Relaxed crystal structures

HfTiO4 (I41/a), no spin, relaxed in r2SCAN:
{"group": "I4_1/a", "origin": 2, "cell": {"a": 4.937, "c": 10.384}, "sites": [["Ti", "4a", 0, 0.25, 0.125], ["Hf", "4b", 0, 0.25, 0.625], ["O", "16f", 0.1871, -0.0177, 0.2119]]}

HfTiO4 (I41/amd), relaxed in r2SCAN:
{"group": "I4_1/amd", "origin": 2, "cell": {"a": 6.741, "c": 6.373}, "sites": [["Hf", "4a", 0, 0.75, 0.125], ["Ti", "4b", 0, 0.25, 0.375], ["O", "16h", 0, 0.0556, 0.1816]]}

HfTiO4 (P2/c), no spin, relaxed in r2SCAN:
{"group": "P2/c", "cell": {"a": 4.883, "b": 5.138, "c": 5.016, "beta": 96.94}, "sites": [["Hf", "2f", 0.5, 0.7374, 0.25], ["Ti", "2e", 0, 0.1987, 0.25], ["O", "4g", 0.2472, 0.9376, 0.5084], ["O", "4g", 0.2627, 0.4262, 0.4107]]}

YTiTaO6 (Pna21), relaxed in r2SCAN:
{"group": "Pna2_1", "cell": {"a": 10.998, "b": 5.192, "c": 7.38}, "sites": [["Y", "4a", 0.4554, 0.0437, 0.25], ["Ti", "4a", 0.359, 0.537, 0.5073], ["Ta", "4a", 0.3553, 0.5396, 0.9918], ["O", "4a", 0.2936, 0.8795, 0.4322], ["O", "4a", 0.2883, 0.8826, 0.0651], ["O", "4a", 0.5283, 0.7418, 0.4562], ["O", "4a", 0.5243, 0.7368, 0.041], ["O", "4a", 0.617, 0.3238, 0.2468], ["O", "4a", 0.3563, 0.4381, 0.2502]]}

Hf2TiO6 (Pbcn), relaxed in r2SCAN:
{"group": "Pbcn", "cell": {"a": 4.771, "b": 16.974, "c": 5.107}, "sites": [["Ti", "4c", 0, 0.3918, 0.25], ["Hf", "4c", 0, 0.0592, 0.25], ["Hf", "4c", 0, 0.7253, 0.25], ["O", "8d", 0.2793, 0.1288, 0.4344], ["O", "8d", 0.2665, 0.4608, 0.4098], ["O", "8d", 0.2742, 0.7997, 0.4192]]}

Hf3Ti2GeO12 (I41/a), relaxed in r2SCAN:
{"group": "I4_1/a", "origin": 2, "cell": {"a": 4.91, "c": 31.25}, "sites": [["Ge", "4a", 0, 0.25, 0.125], ["Ti", "8e", 0, 0.25, 0.4565], ["Hf", "4b", 0, 0.25, 0.625], ["Hf", "8e", 0, 0.25, 0.2912], ["O", "16f", 0.2496, 0.4374, 0.1536], ["O", "16f", 0.2692, 0.4305, 0.4865], ["O", "16f", 0.1821, 0.9658, 0.4298]]}

HfTiSnO6 (Pna21), relaxed in r2SCAN:
{"group": "Pna2_1", "cell": {"a": 5.111, "b": 5.633, "c": 14.215}, "sites": [["Ti", "4a", 0.262, 0.9138, 0], ["Hf", "4a", 0.7424, 0.0674, 0.1639], ["Sn", "4a", 0.7687, 0.0762, 0.837], ["O", "4a", 0.404, 0.1331, 0.0875], ["O", "4a", 0.1082, 0.1291, 0.913], ["O", "4a", 0.9442, 0.8551, 0.0729], ["O", "4a", 0.5842, 0.8591, 0.9277], ["O", "4a", 0.5588, 0.8517, 0.2582], ["O", "4a", 0.9317, 0.8523, 0.7422]]}

Hf2TiO6 (P21/c), relaxed in r2SCAN:
{"group": "P2_1/c", "cell": {"a": 5.041, "b": 14.917, "c": 5.32, "beta": 97.36}, "sites": [["Ti", "4e", 0.2535, 0.0111, 0.1964], ["Hf", "4e", 0.306, 0.3482, 0.2374], ["Hf", "4e", 0.2452, 0.6763, 0.1889], ["O", "4e", 0.1014, 0.0972, 0.381], ["O", "4e", 0.0607, 0.4369, 0.3803], ["O", "4e", 0.0256, 0.7681, 0.3533], ["O", "4e", 0.4825, 0.2508, 0.492], ["O", "4e", 0.4555, 0.5817, 0.4336], ["O", "4e", 0.3988, 0.9183, 0.4187]]}

Hf2TiO6 (C2/c), relaxed in r2SCAN:
{"group": "C2/c", "cell": {"a": 16.66, "b": 5.072, "c": 5.329, "beta": 115.42}, "sites": [["Ti", "4e", 0, 0.1727, 0.25], ["Hf", "8f", 0.173, 0.2997, 0.1445], ["O", "8f", 0.0744, 0.0341, 0.0608], ["O", "8f", 0.0943, 0.4417, 0.3442], ["O", "8f", 0.2381, 0.0043, 1.008]]}
